Relaxed structures from a DFT study of Pb on Si's site at the intrinsic stacking fault on (111) in SiC (F-43m)

They can include metastable forms, forms that only their symmetry keeps from distorting, and reference structures, such as a clean host or a free molecule. Many lattices were held, and may come from another functional. Learned potentials proposed many of the starting structures, and made any amorphous part.

A periodic cell with the fault and a point defect at one site (132 C, 1 Pb and 131 Si atoms), relaxed in r2SCAN:
264
Lattice="9.2362 -5.3325 0 0 10.6651 0 0 0 27.6685" pbc="T T T"
C 7.696 -2.666 1.87
C 0.003 0.001 1.866
C 3.079 0 1.869
C 6.155 0.001 1.866
C 1.54 2.666 1.869
C 4.618 2.666 1.869
C 7.698 2.666 1.87
C -0.001 5.332 1.871
C 3.079 5.329 1.866
C 6.159 5.332 1.87
C 1.54 7.997 1.87
C 4.618 7.997 1.871
Si 6.158 -3.555 2.498
Si 1.54 -0.889 2.494
Si 4.618 -0.889 2.494
Si 7.693 -0.887 2.492
Si 0.001 1.777 2.494
Si 3.079 1.777 2.496
Si 6.157 1.777 2.494
Si 1.54 4.443 2.494
Si 4.618 4.443 2.494
Si 7.701 4.446 2.492
Si 0 7.11 2.498
Si 3.079 7.105 2.492
C 6.158 -3.555 4.385
C 1.542 -0.89 4.379
C 4.616 -0.89 4.38
C 7.688 -0.884 4.373
C 0.001 1.779 4.379
C 3.079 1.777 4.382
C 6.157 1.779 4.379
C 1.538 4.442 4.379
C 4.62 4.442 4.379
C 7.706 4.449 4.373
C 0 7.11 4.385
C 3.079 7.099 4.373
Si 7.7 -4.441 5.008
Si 6.154 -1.776 5.008
Si 9.224 -1.771 4.992
Si 1.54 0.889 5.008
Si 4.618 0.889 5.008
Si 7.694 0.891 5.008
Si 3.079 3.554 5.008
Si 6.17 3.562 4.992
Si 1.539 6.217 5.008
Si 4.619 6.217 5.008
Si 0.004 8.889 5.008
Si 3.079 8.873 4.992
C 7.703 -4.437 6.896
C 6.149 -1.775 6.897
C 9.209 -1.762 6.863
C 1.542 0.89 6.899
C 4.616 0.89 6.899
C 7.69 0.895 6.897
C 3.079 3.552 6.899
C 6.185 3.571 6.863
C 1.537 6.213 6.896
C 4.621 6.212 6.896
C 0.009 8.89 6.896
C 3.079 8.856 6.863
Si 7.687 -2.659 7.522
Si 0.004 0.002 7.527
Si 3.079 -0.045 7.484
Si 6.154 0.002 7.527
Si 9.225 0.005 7.522
Si 1.501 2.689 7.484
Si 4.657 2.689 7.484
Si 7.707 2.673 7.522
Si 3.079 5.328 7.527
Si 6.169 5.338 7.522
Si 1.54 7.987 7.522
Si 4.617 7.987 7.522
C 3.079 -0.248 9.327
C 1.326 2.79 9.327
C 4.833 2.79 9.327
C 7.659 -2.653 9.414
C 0.01 0.006 9.417
C 6.147 0.006 9.418
C 9.206 0.026 9.414
C 7.735 2.68 9.414
C 3.079 5.321 9.418
C 6.188 5.358 9.414
C 1.532 7.959 9.414
C 4.625 7.959 9.414
Si 6.158 -3.555 10.044
Si 9.18 -3.542 10.038
Si 4.635 -0.944 10.038
Si 7.686 -0.882 10.046
Pb 3.079 1.777 10.044
Si 6.214 1.791 10.039
Si 1.5 4.486 10.038
Si 4.658 4.486 10.039
Si 7.708 4.45 10.046
Si 0 7.11 10.044
Si 3.079 7.097 10.046
Si 1.522 9.721 10.039
C 6.157 -3.555 11.935
C 1.541 -0.888 11.934
C 4.616 -0.888 11.934
C 7.696 -0.888 11.936
C 0.002 1.778 11.934
C 6.156 1.778 11.934
C 1.539 4.442 11.934
C 4.618 4.442 11.934
C 7.698 4.444 11.936
C 0 7.11 11.935
C 3.079 7.109 11.936
C 3.079 1.777 12.198
Si 7.696 -4.443 12.57
Si 3.079 -1.778 12.572
Si 6.157 -1.779 12.57
Si 1.518 0.876 12.625
Si 4.64 0.876 12.625
Si 7.698 0.889 12.57
Si -0.001 3.555 12.572
Si 3.079 3.58 12.625
Si 6.158 3.555 12.571
Si 1.538 6.222 12.57
Si 4.619 6.222 12.57
Si 0 8.886 12.57
C 3.079 -1.775 14.466
C 6.159 -1.779 14.463
C 1.521 0.878 14.502
C 4.637 0.878 14.502
C 7.699 0.888 14.463
C 0.002 3.554 14.466
C 3.079 3.577 14.502
C 6.155 3.554 14.466
C 9.235 3.553 14.463
C 1.539 6.223 14.463
C 4.619 6.223 14.463
C 7.695 6.221 14.463
Si 6.158 -3.555 15.094
Si 9.228 -3.555 15.109
Si 4.622 -0.896 15.109
Si 7.697 -0.889 15.095
Si 3.079 1.777 15.101
Si 6.166 1.778 15.109
Si 7.696 4.443 15.095
Si 1.535 4.451 15.109
Si 4.622 4.451 15.109
Si 0 7.11 15.094
Si 3.079 7.111 15.095
Si 1.535 9.769 15.109
C 6.158 -3.555 16.986
C 9.232 -3.552 16.995
C 4.618 -0.894 16.995
C 7.695 -0.888 16.987
C 3.079 1.777 16.992
C 6.162 1.78 16.995
C 1.535 4.446 16.995
C 4.623 4.446 16.995
C 7.698 4.444 16.987
C 0 7.11 16.986
C 3.079 7.108 16.987
C 1.54 9.771 16.995
Si 7.695 -4.444 17.615
Si 6.158 -1.779 17.615
Si 9.233 -1.776 17.618
Si 1.538 0.888 17.614
Si 4.619 0.888 17.614
Si 7.699 0.889 17.615
Si 3.079 3.556 17.614
Si 6.161 3.556 17.617
Si 1.538 6.222 17.615
Si 4.619 6.222 17.615
Si -0.001 8.886 17.615
Si 3.079 8.884 17.618
C 6.159 -1.779 19.498
C 1.539 0.888 19.497
C 4.619 0.888 19.497
C 7.698 0.888 19.498
C -0.001 3.555 19.5
C 3.079 3.555 19.497
C 6.158 3.555 19.5
C 1.54 6.222 19.498
C 4.618 6.222 19.498
C 7.696 6.22 19.498
C -0.001 8.886 19.498
C 3.079 8.886 19.5
Si 4.619 -2.667 20.125
Si 7.697 -2.667 20.125
Si 0 -0.001 20.123
Si 3.079 0 20.123
Si 6.158 -0.001 20.123
Si 1.539 2.666 20.123
Si 4.618 2.666 20.123
Si 7.697 2.666 20.125
Si 0.001 5.332 20.125
Si 3.079 5.333 20.123
Si 6.157 5.332 20.125
Si 1.539 7.999 20.125
C 4.619 -2.667 22.009
C 7.697 -2.667 22.009
C 0 -0.001 22.008
C 3.079 -0.001 22.008
C 6.158 -0.001 22.008
C 1.539 2.666 22.008
C 4.618 2.666 22.008
C 7.697 2.665 22.009
C 0.001 5.332 22.009
C 3.079 5.332 22.008
C 6.157 5.332 22.009
C 1.539 7.998 22.009
Si 6.158 -3.556 22.634
Si 1.54 -0.889 22.633
Si 4.618 -0.889 22.633
Si 7.697 -0.889 22.634
Si 0 1.777 22.633
Si 3.079 1.777 22.632
Si 6.158 1.777 22.633
Si 1.54 4.443 22.633
Si 4.618 4.443 22.633
Si 7.697 4.443 22.634
Si 0 7.11 22.634
Si 3.079 7.11 22.634
C 6.158 -3.555 24.518
C 1.54 -0.889 24.517
C 4.618 -0.889 24.517
C 7.697 -0.889 24.518
C 0 1.777 24.518
C 3.079 1.777 24.516
C 6.158 1.777 24.517
C 1.54 4.443 24.518
C 4.618 4.443 24.518
C 7.697 4.443 24.518
C 0 7.11 24.518
C 3.079 7.109 24.518
Si 7.697 -4.444 25.143
Si 3.079 -1.778 25.143
Si 6.158 -1.778 25.143
Si 1.54 0.888 25.142
Si 4.618 0.888 25.142
Si 7.697 0.889 25.143
Si 0 3.555 25.143
Si 3.079 3.554 25.142
Si 6.158 3.555 25.143
Si 1.54 6.221 25.143
Si 4.619 6.221 25.143
Si 0 8.887 25.143
C 7.697 -4.444 27.028
C 3.079 -1.778 27.028
C 6.158 -1.778 27.028
C 1.54 0.889 27.026
C 4.618 0.888 27.026
C 7.697 0.888 27.028
C 0 3.555 27.028
C 3.079 3.554 27.026
C 6.158 3.554 27.028
C 1.54 6.22 27.028
C 4.619 6.22 27.028
C 0.001 8.887 27.028
Si 4.619 -2.667 27.654
Si 7.697 -2.667 27.654
Si 0.001 0 27.651
Si 3.079 0 27.653
Si 6.157 0 27.651
Si 1.54 2.666 27.653
Si 4.618 2.666 27.653
Si 7.698 2.666 27.654
Si 0 5.332 27.654
Si 3.079 5.331 27.651
Si 6.158 5.332 27.654
Si 1.539 7.998 27.654

A periodic cell with the fault and a point defect at one site (132 C, 1 Pb and 131 Si atoms), relaxed in r2SCAN:
264
Lattice="9.2362 -5.3325 0 0 10.6651 0 0 0 27.6685" pbc="T T T"
C 3.079 -0.247 1.785
C 1.327 2.789 1.785
C 4.832 2.789 1.785
C 7.659 -2.653 1.872
C 0.01 0.005 1.875
C 6.148 0.005 1.875
C 9.206 0.026 1.872
C 7.735 2.679 1.872
C 3.079 5.321 1.875
C 6.188 5.358 1.872
C 1.532 7.959 1.872
C 4.626 7.959 1.872
Si 6.158 -3.555 2.503
Si 9.18 -3.542 2.497
Si 4.636 -0.944 2.497
Si 7.686 -0.883 2.504
Pb 3.08 1.777 2.508
Si 6.215 1.79 2.497
Si 7.708 4.45 2.504
Si 1.501 4.486 2.497
Si 4.658 4.486 2.497
Si 0.001 7.109 2.503
Si 3.079 7.097 2.504
Si 1.523 9.721 2.497
C 6.158 -3.555 4.396
C 1.54 -0.888 4.393
C 4.618 -0.887 4.393
C 7.697 -0.889 4.394
C 0.002 1.777 4.393
C 6.156 1.777 4.393
C 1.54 4.442 4.393
C 4.618 4.442 4.393
C 7.698 4.444 4.394
C 0 7.11 4.396
C 3.079 7.109 4.394
C 3.079 1.777 4.662
Si 3.079 -1.778 5.024
Si 6.159 -1.778 5.025
Si 7.698 0.888 5.025
Si 0 3.555 5.024
Si 6.158 3.555 5.024
Si 1.54 6.222 5.025
Si 4.618 6.222 5.025
Si 7.696 6.22 5.025
Si -0.001 8.887 5.025
Si 1.518 0.876 5.081
Si 4.64 0.876 5.081
Si 3.079 3.58 5.081
C 3.079 -1.776 6.912
C 6.16 -1.778 6.914
C 7.699 0.887 6.914
C 0.001 3.554 6.913
C 6.156 3.554 6.913
C 9.234 3.555 6.914
C 1.541 6.224 6.914
C 4.617 6.224 6.914
C 7.695 6.219 6.914
C 1.52 0.878 6.955
C 4.637 0.878 6.955
C 3.079 3.577 6.955
Si 4.619 -2.664 7.541
Si 7.698 -2.668 7.541
Si 7.696 2.664 7.541
Si 0.003 5.332 7.541
Si 6.155 5.332 7.541
Si 1.538 8.001 7.541
Si 3.079 -0.003 7.555
Si 6.169 -0.007 7.561
Si 1.537 2.668 7.555
Si 4.621 2.668 7.555
Si 3.079 5.346 7.561
Si 9.225 5.326 7.561
C 4.618 -2.665 9.428
C 7.698 -2.667 9.428
C 3.079 -0.002 9.437
C 6.165 -0.004 9.441
C 1.538 2.667 9.437
C 4.62 2.667 9.437
C 7.696 2.665 9.428
C 0.001 5.332 9.428
C 3.079 5.341 9.441
C 6.156 5.332 9.428
C 9.229 5.328 9.441
C 1.539 8 9.428
Si 6.157 -3.555 10.053
Si 9.234 -3.557 10.059
Si 4.62 -0.889 10.059
Si 7.701 -0.891 10.059
Si 3.079 1.778 10.059
Si 6.159 1.776 10.059
Si 1.54 4.446 10.059
Si 4.617 4.446 10.059
Si 7.692 4.441 10.059
Si 0 7.11 10.053
Si 3.079 7.116 10.059
Si 1.537 9.776 10.059
C 6.157 -3.555 11.938
C 9.235 -3.555 11.942
C 1.538 -0.889 11.942
C 4.619 -0.889 11.942
C 7.699 -0.89 11.942
C 3.078 1.778 11.942
C 6.158 1.777 11.942
C 1.539 4.445 11.942
C 4.618 4.445 11.942
C 7.694 4.442 11.942
C 0 7.11 11.938
C 3.079 7.114 11.942
Si 3.079 -1.776 12.573
Si 6.158 -1.778 12.571
Si 1.538 0.889 12.571
Si 4.618 0.889 12.571
Si 7.698 0.888 12.571
Si 0.001 3.555 12.573
Si 3.078 3.556 12.571
Si 6.156 3.554 12.573
Si 9.235 3.555 12.571
Si 1.539 6.223 12.571
Si 4.618 6.223 12.571
Si 7.696 6.221 12.571
C 7.696 -4.444 14.459
C 3.079 -1.777 14.46
C 6.158 -1.778 14.459
C 1.539 0.889 14.46
C 4.618 0.889 14.459
C 7.697 0.889 14.459
C 0 3.555 14.46
C 3.078 3.555 14.46
C 6.157 3.555 14.46
C 1.539 6.222 14.459
C 4.618 6.222 14.459
C -0.001 8.887 14.459
Si 6.157 -3.555 15.088
Si 1.539 -0.889 15.089
Si 4.618 -0.889 15.089
Si 7.697 -0.889 15.089
Si -0.001 1.777 15.089
Si 3.078 1.778 15.088
Si 6.157 1.777 15.089
Si 1.539 4.444 15.089
Si 4.618 4.444 15.089
Si 7.696 4.443 15.089
Si 0 7.11 15.088
Si 3.079 7.111 15.089
C 6.158 -3.555 16.977
C 1.539 -0.889 16.977
C 4.618 -0.889 16.977
C 7.697 -0.889 16.977
C 0 1.777 16.977
C 3.079 1.777 16.976
C 6.158 1.777 16.977
C 1.539 4.443 16.977
C 4.618 4.444 16.977
C 7.697 4.443 16.977
C 0 7.11 16.977
C 3.079 7.11 16.977
Si 7.697 -4.444 17.602
Si 3.079 -1.778 17.602
Si 6.158 -1.778 17.602
Si 1.54 0.889 17.601
Si 4.618 0.889 17.601
Si 7.697 0.888 17.602
Si 0 3.555 17.602
Si 3.079 3.554 17.601
Si 6.158 3.555 17.602
Si 1.539 6.221 17.602
Si 4.618 6.221 17.602
Si 0 8.887 17.602
C 7.697 -4.444 19.485
C 3.079 -1.778 19.485
C 6.157 -1.778 19.485
C 1.54 0.888 19.484
C 4.618 0.888 19.484
C 7.697 0.888 19.485
C 0 3.555 19.485
C 3.079 3.554 19.484
C 6.158 3.555 19.485
C 1.539 6.22 19.485
C 4.619 6.221 19.485
C 0 8.887 19.485
Si 4.619 -2.667 20.112
Si 7.697 -2.667 20.112
Si 0.001 0 20.109
Si 3.079 -0.001 20.111
Si 6.157 0 20.109
Si 1.54 2.666 20.111
Si 4.618 2.666 20.111
Si 7.698 2.666 20.111
Si 0 5.332 20.112
Si 3.079 5.331 20.109
Si 6.158 5.332 20.112
Si 1.539 7.998 20.112
C 7.697 -2.667 21.996
C 0.003 0.001 21.992
C 3.079 -0.001 21.995
C 6.155 0.001 21.992
C 1.54 2.665 21.995
C 4.618 2.665 21.995
C 7.698 2.666 21.996
C 0 5.332 21.996
C 3.079 5.329 21.992
C 6.159 5.332 21.996
C 1.54 7.997 21.996
C 4.618 7.997 21.996
Si 6.158 -3.556 22.624
Si 1.54 -0.889 22.62
Si 4.618 -0.889 22.62
Si 7.693 -0.887 22.618
Si 0.001 1.777 22.62
Si 3.079 1.777 22.622
Si 6.158 1.777 22.62
Si 1.54 4.443 22.62
Si 4.618 4.443 22.62
Si 7.702 4.446 22.618
Si 0 7.109 22.624
Si 3.079 7.104 22.618
C 6.158 -3.556 24.51
C 1.542 -0.89 24.505
C 4.616 -0.89 24.505
C 7.688 -0.884 24.499
C 0.001 1.779 24.505
C 3.079 1.777 24.508
C 6.157 1.779 24.505
C 1.538 4.441 24.505
C 4.62 4.441 24.505
C 7.707 4.449 24.499
C 0 7.109 24.51
C 3.079 7.098 24.499
Si 7.701 -4.442 25.135
Si 6.154 -1.777 25.134
Si 9.224 -1.771 25.119
Si 1.54 0.888 25.134
Si 4.618 0.888 25.134
Si 7.694 0.891 25.134
Si 3.079 3.554 25.134
Si 6.171 3.562 25.119
Si 1.539 6.216 25.134
Si 4.619 6.216 25.135
Si 0.005 8.888 25.134
Si 3.079 8.872 25.118
C 7.704 -4.438 27.023
C 6.149 -1.776 27.023
C 9.209 -1.762 26.99
C 1.542 0.89 27.025
C 4.616 0.89 27.025
C 7.691 0.894 27.023
C 3.079 3.552 27.025
C 6.185 3.57 26.99
C 1.538 6.212 27.023
C 4.621 6.212 27.023
C 0.009 8.889 27.023
C 3.079 8.855 26.99
Si 7.687 -2.66 27.648
Si 3.079 -0.045 27.611
Si 9.226 0.005 27.648
Si 1.501 2.688 27.611
Si 4.657 2.688 27.611
Si 7.708 2.672 27.648
Si 6.169 5.337 27.648
Si 1.541 7.986 27.648
Si 4.618 7.986 27.648
Si 0.004 0.002 27.654
Si 6.154 0.002 27.653
Si 3.079 5.328 27.653

A periodic cell with the fault and a point defect at one site (132 C, 1 Pb and 131 Si atoms), relaxed in r2SCAN:
264
Lattice="9.2362 -5.3325 0 0 10.6651 0 0 0 27.6685" pbc="T T T"
C 4.618 -2.667 1.88
C 7.698 -2.668 1.88
C 3.078 -0.001 1.88
C 6.158 -0.001 1.882
C 1.539 2.664 1.88
C 4.619 2.666 1.881
C 7.698 2.667 1.88
C 0.001 5.332 1.881
C 3.079 5.332 1.882
C 6.16 5.332 1.88
C 1.539 8 1.88
C 0.001 0 2.148
Si 6.158 -3.555 2.51
Si 4.62 -0.89 2.512
Si 7.698 -0.888 2.512
Si 3.079 1.777 2.51
Si 6.157 1.777 2.512
Si 1.54 4.445 2.512
Si 4.618 4.442 2.512
Si 0.001 7.11 2.51
Si 3.08 7.109 2.512
Si 1.562 -0.902 2.567
Si 0.001 1.802 2.567
Si 7.676 4.431 2.567
C 6.159 -3.556 4.399
C 1.559 -0.9 4.441
C 4.62 -0.891 4.4
C 7.698 -0.887 4.4
C 0.001 1.799 4.441
C 3.078 1.776 4.399
C 6.155 1.777 4.4
C 1.539 4.446 4.4
C 4.617 4.441 4.4
C 7.678 4.432 4.441
C 0.001 7.111 4.399
C 3.082 7.109 4.4
Si 7.695 -4.443 5.041
Si 3.091 -1.785 5.047
Si 6.16 -1.778 5.027
Si 1.543 0.89 5.041
Si 4.617 0.886 5.027
Si 7.696 0.891 5.027
Si 6.147 3.548 5.047
Si 0.001 3.568 5.046
Si 3.077 3.554 5.027
Si 1.541 6.223 5.027
Si 4.62 6.219 5.027
Si 0.001 8.884 5.041
C 7.696 -4.443 6.923
C 3.086 -1.782 6.927
C 6.159 -1.778 6.914
C 1.541 0.89 6.923
C 4.617 0.888 6.914
C 7.697 0.89 6.914
C 0 3.563 6.927
C 3.078 3.555 6.914
C 6.151 3.551 6.927
C 1.54 6.223 6.914
C 4.62 6.22 6.913
C 0 8.886 6.923
Si 4.623 -2.669 7.546
Si 7.698 -2.664 7.545
Si 0 0 7.545
Si 3.081 -0.002 7.545
Si 6.158 0 7.54
Si 1.539 2.668 7.545
Si 4.614 2.664 7.546
Si 7.695 2.665 7.545
Si 0 5.338 7.546
Si 3.079 5.333 7.54
Si 6.156 5.331 7.545
Si 1.542 7.998 7.545
C 4.621 -2.667 9.429
C 7.697 -2.665 9.429
C 0 0 9.429
C 3.08 0 9.429
C 6.158 0 9.425
C 1.54 2.667 9.429
C 4.616 2.665 9.429
C 7.697 2.666 9.429
C 0 5.336 9.429
C 3.079 5.333 9.425
C 6.157 5.332 9.429
C 1.541 7.999 9.429
Si 6.159 -3.555 10.055
Si 1.54 -0.889 10.053
Si 4.62 -0.889 10.053
Si 7.697 -0.887 10.053
Si 0.001 1.778 10.053
Si 3.078 1.777 10.055
Si 6.157 1.777 10.053
Si 1.54 4.445 10.053
Si 4.618 4.443 10.053
Si 7.697 4.444 10.053
Si 0.001 7.112 10.055
Si 3.08 7.11 10.053
C 6.158 -3.555 11.938
C 1.54 -0.888 11.937
C 4.619 -0.888 11.937
C 7.697 -0.888 11.937
C 0 1.778 11.937
C 3.079 1.778 11.938
C 6.157 1.778 11.937
C 1.54 4.445 11.937
C 4.618 4.444 11.937
C 7.697 4.444 11.937
C 0 7.111 11.938
C 3.079 7.11 11.937
Si 7.697 -4.443 12.567
Si 3.079 -1.777 12.567
Si 6.158 -1.777 12.567
Si 1.54 0.889 12.567
Si 4.618 0.889 12.567
Si 7.697 0.89 12.567
Si 0 3.556 12.567
Si 3.079 3.556 12.567
Si 6.158 3.556 12.567
Si 1.54 6.222 12.567
Si 4.619 6.222 12.567
Si 0 8.889 12.567
C 7.697 -4.443 14.455
C 3.079 -1.777 14.455
C 6.158 -1.777 14.455
C 1.54 0.89 14.455
C 4.618 0.889 14.455
C 7.697 0.89 14.455
C 0 3.556 14.455
C 3.079 3.556 14.455
C 6.158 3.556 14.455
C 1.54 6.222 14.455
C 4.618 6.222 14.455
C 0 8.888 14.455
Si 6.158 -3.554 15.084
Si 1.54 -0.888 15.084
Si 4.619 -0.888 15.084
Si 7.697 -0.888 15.084
Si 0 1.778 15.084
Si 3.079 1.778 15.084
Si 6.158 1.778 15.084
Si 1.54 4.445 15.084
Si 4.618 4.445 15.084
Si 7.697 4.445 15.084
Si 0 7.111 15.085
Si 3.079 7.111 15.084
C 6.158 -3.554 16.973
C 1.539 -0.888 16.972
C 4.618 -0.888 16.973
C 7.697 -0.888 16.973
C 0 1.778 16.972
C 3.079 1.778 16.973
C 6.158 1.778 16.973
C 1.54 4.444 16.973
C 4.619 4.445 16.973
C 7.698 4.445 16.972
C 0 7.111 16.973
C 3.079 7.111 16.973
Si 7.697 -4.443 17.597
Si 3.078 -1.776 17.596
Si 6.158 -1.776 17.598
Si 1.54 0.889 17.597
Si 4.619 0.889 17.598
Si 7.697 0.889 17.598
Si 0 3.555 17.596
Si 3.079 3.556 17.598
Si 6.159 3.556 17.596
Si 1.54 6.222 17.598
Si 4.618 6.222 17.598
Si 0 8.889 17.597
C 7.698 -4.443 19.481
C 3.077 -1.776 19.477
C 6.157 -1.777 19.482
C 1.54 0.889 19.481
C 4.619 0.89 19.482
C 7.697 0.888 19.482
C 0.001 3.553 19.477
C 3.08 3.556 19.482
C 6.16 3.557 19.477
C 1.54 6.221 19.482
C 4.618 6.222 19.482
C 0.001 8.888 19.481
Si 4.615 -2.663 20.104
Si 7.698 -2.666 20.106
Si 0.001 0 20.108
Si 3.079 0 20.106
Si 6.158 0 20.11
Si 1.54 2.666 20.106
Si 4.623 2.669 20.104
Si 7.698 2.667 20.106
Si 0 5.328 20.104
Si 3.079 5.333 20.11
Si 6.158 5.333 20.106
Si 1.54 8 20.106
C 4.61 -2.661 21.985
C 7.696 -2.668 21.991
C 0.001 0 21.993
C 3.079 0.002 21.991
C 6.158 0 21.996
C 1.542 2.665 21.991
C 4.628 2.672 21.984
C 7.7 2.666 21.991
C 0.001 5.322 21.985
C 3.079 5.333 21.996
C 6.159 5.335 21.991
C 1.538 7.998 21.991
Si 6.146 -3.548 22.604
Si 1.54 -0.888 22.619
Si 4.615 -0.886 22.62
Si 7.697 -0.893 22.62
Si 0.001 1.777 22.619
Si 3.092 1.785 22.604
Si 6.162 1.779 22.62
Si 1.541 4.44 22.62
Si 4.622 4.447 22.62
Si 7.698 4.444 22.619
Si 0.001 7.096 22.604
Si 3.075 7.112 22.62
C 6.131 -3.54 24.476
C 1.538 -0.888 24.51
C 4.613 -0.883 24.508
C 7.695 -0.898 24.508
C 0.001 1.775 24.51
C 3.107 1.793 24.476
C 6.167 1.779 24.508
C 1.542 4.435 24.508
C 4.625 4.45 24.508
C 7.7 4.445 24.51
C 0.001 7.078 24.476
C 3.071 7.112 24.508
Si 7.659 -4.422 25.097
Si 3.076 -1.776 25.139
Si 6.148 -1.773 25.134
Si 1.579 0.911 25.097
Si 4.629 0.895 25.134
Si 7.698 0.876 25.134
Si 0.001 3.551 25.139
Si 3.09 3.56 25.134
Si 6.162 3.557 25.139
Si 1.539 6.209 25.134
Si 4.609 6.228 25.134
Si 0.001 8.843 25.096
C 7.485 -4.321 26.94
C 1.753 1.012 26.939
C 0.001 8.64 26.939
C 3.07 -1.772 27.03
C 6.128 -1.752 27.026
C 7.69 0.849 27.026
C 4.657 0.901 27.026
C 0.001 3.543 27.03
C 3.11 3.58 27.026
C 6.168 3.56 27.03
C 1.548 6.181 27.026
C 4.581 6.234 27.026
Si 4.608 -2.661 27.658
Si 7.658 -2.625 27.651
Pb 0.001 -0.001 27.662
Si 3.136 0.012 27.651
Si 6.158 -0.001 27.658
Si 7.68 2.611 27.651
Si 1.579 2.708 27.652
Si 4.63 2.672 27.658
Si 0.001 5.319 27.658
Si 3.08 5.332 27.658
Si 6.102 5.345 27.651
Si 1.557 7.943 27.651
